Relaxed point defects in Sr5Sn2P6 (Pbam)

Each is one defect in a periodic cell, named by the atoms that it adds and removes. Nearby atoms may have rearranged, and its site needn't be the most stable one. Unless it was free, the lattice is the bulk crystal's, which may come from another functional.

Sn in place of one P atom (P71Sn25Sr60, charge -1), relaxed in r2SCAN:
156
Lattice="12.2339 0 12.4378 -12.2339 0 12.4378 12.2339 -13.9182 0" pbc="T T T"
Sn 9.596 -12.463 2.076
P 8.184 -8.009 2.075
P 4.015 -5.925 2.075
Sn 2.632 -1.435 2.067
Sr 12.233 -13.916 4.145
Sr 7.572 -10.3 4.149
Sr 10.682 -7.926 4.146
Sr 1.548 -5.98 4.144
Sr 4.658 -3.612 4.138
P 1.653 -2.674 4.12
P 10.582 -11.238 4.155
P 4.459 -9.629 4.15
Sr 6.108 -6.959 4.151
P 7.766 -4.278 4.15
P 14.326 -12.881 6.209
P 7.097 -12.456 6.22
Sn 9.595 -12.479 6.223
Sn 3.473 -8.389 6.215
P 13.208 -8.399 6.216
P 8.214 -7.99 6.216
P 4.021 -5.917 6.219
P -0.976 -5.492 6.224
Sn 8.759 -5.516 6.215
P 5.14 -1.456 6.202
Sn 2.637 -1.44 6.193
P -2.087 -1.032 6.225
P 1.683 -2.649 8.247
Sr 12.251 -13.914 8.307
Sr 4.563 -12.952 8.287
Sr 16.79 -12.954 8.295
P 10.573 -11.236 8.293
Sr 1.456 -10.584 8.274
Sr 13.689 -10.568 8.29
Sr 7.572 -10.295 8.286
P 4.465 -9.649 8.268
Sr 10.684 -7.924 8.292
Sr 6.117 -6.959 8.288
Sr 1.557 -5.972 8.306
P 7.776 -4.282 8.288
Sr 4.664 -3.602 8.291
Sr -1.442 -3.335 8.312
Sr 10.777 -3.333 8.29
Sr -4.573 -0.962 8.29
Sr 7.664 -0.955 8.3
P 14.358 -12.825 10.336
P 0.984 -8.445 10.348
Sn 3.494 -8.418 10.344
Sn 2.669 -1.413 10.348
P 5.2 -1.434 10.326
P 2.092 -12.879 10.365
Sn 9.573 -12.468 10.362
P 7.072 -12.436 10.36
P 19.338 -12.437 10.363
P 13.207 -8.403 10.365
Sn 15.706 -8.398 10.363
P 8.215 -7.996 10.363
P 4.041 -5.953 10.357
Sn -3.507 -5.54 10.351
P -1.014 -5.518 10.371
Sn 8.76 -5.524 10.359
P 11.257 -5.496 10.362
P -7.101 -1.456 10.373
P -2.129 -1.015 10.361
P 10.141 -1.023 10.366
Sr -0.004 -13.911 12.437
Sr 12.23 -13.894 12.437
Sr 16.778 -12.961 12.435
Sr 4.553 -12.939 12.435
P -1.65 -11.234 12.437
P 10.557 -11.226 12.437
Sr 1.452 -10.584 12.436
Sr 13.686 -10.579 12.437
Sr 7.562 -10.296 12.438
Sr 19.801 -10.302 12.437
P 4.456 -9.647 12.438
P 16.683 -9.637 12.438
Sr -1.579 -7.93 12.44
Sr 10.68 -7.929 12.441
Sr 6.112 -6.968 12.438
Sr 18.327 -6.971 12.438
Sr 1.594 -6.15 12.435
Sr 13.777 -5.986 12.435
P -4.531 -4.315 12.437
P 7.791 -4.291 12.437
Sr -7.594 -3.621 12.437
Sr 4.728 -3.594 12.436
Sr -1.64 -3.359 12.438
Sr 10.776 -3.335 12.438
Sn 1.515 -2.901 12.437
P 13.882 -2.669 12.438
Sr -4.606 -0.937 12.439
Sr 7.66 -0.947 12.439
P 2.092 -12.879 14.508
P 14.357 -12.826 14.536
Sn 9.573 -12.468 14.511
P 7.072 -12.436 14.514
P 19.338 -12.438 14.51
P 0.984 -8.445 14.527
Sn 3.494 -8.419 14.534
P 13.206 -8.403 14.51
Sn 15.705 -8.399 14.514
P 8.215 -7.996 14.513
P 4.04 -5.953 14.517
Sn -3.507 -5.54 14.522
P -1.015 -5.518 14.504
Sn 8.76 -5.524 14.515
P 11.258 -5.496 14.512
P -7.102 -1.457 14.503
Sn 2.67 -1.414 14.528
P -2.129 -1.015 14.516
P 10.141 -1.023 14.51
P 5.2 -1.435 14.55
Sr 12.251 -13.915 16.568
Sr 4.563 -12.952 16.584
Sr 16.79 -12.955 16.575
P 10.573 -11.236 16.58
Sr 1.456 -10.583 16.6
Sr 13.689 -10.569 16.582
Sr 7.572 -10.295 16.59
P 4.464 -9.651 16.608
Sr 10.684 -7.924 16.589
Sr 6.117 -6.959 16.587
Sr 1.558 -5.972 16.566
P 7.776 -4.282 16.586
Sr 4.664 -3.602 16.583
Sr -1.442 -3.335 16.565
Sr 10.777 -3.334 16.586
P 1.682 -2.648 16.628
Sr -4.572 -0.961 16.59
Sr 7.665 -0.955 16.579
P 14.326 -12.881 18.663
P 7.097 -12.456 18.654
Sn 9.595 -12.479 18.65
Sn 3.473 -8.389 18.661
P 13.208 -8.399 18.66
P 8.214 -7.99 18.66
P 4.02 -5.917 18.655
P -0.977 -5.492 18.651
Sn 8.759 -5.516 18.659
P 5.139 -1.456 18.674
Sn 2.637 -1.44 18.683
P -2.086 -1.032 18.651
Sr 12.233 -13.917 20.73
P 10.582 -11.238 20.718
Sr 7.572 -10.299 20.726
P 4.46 -9.628 20.726
Sr 10.681 -7.926 20.735
Sr 6.108 -6.958 20.725
Sr 1.548 -5.98 20.726
P 7.766 -4.278 20.724
Sr 4.658 -3.612 20.737
P 1.653 -2.674 20.756
Sn 9.596 -12.464 22.798
P 8.184 -8.009 22.801
P 4.014 -5.924 22.799
Sn 2.633 -1.435 22.809
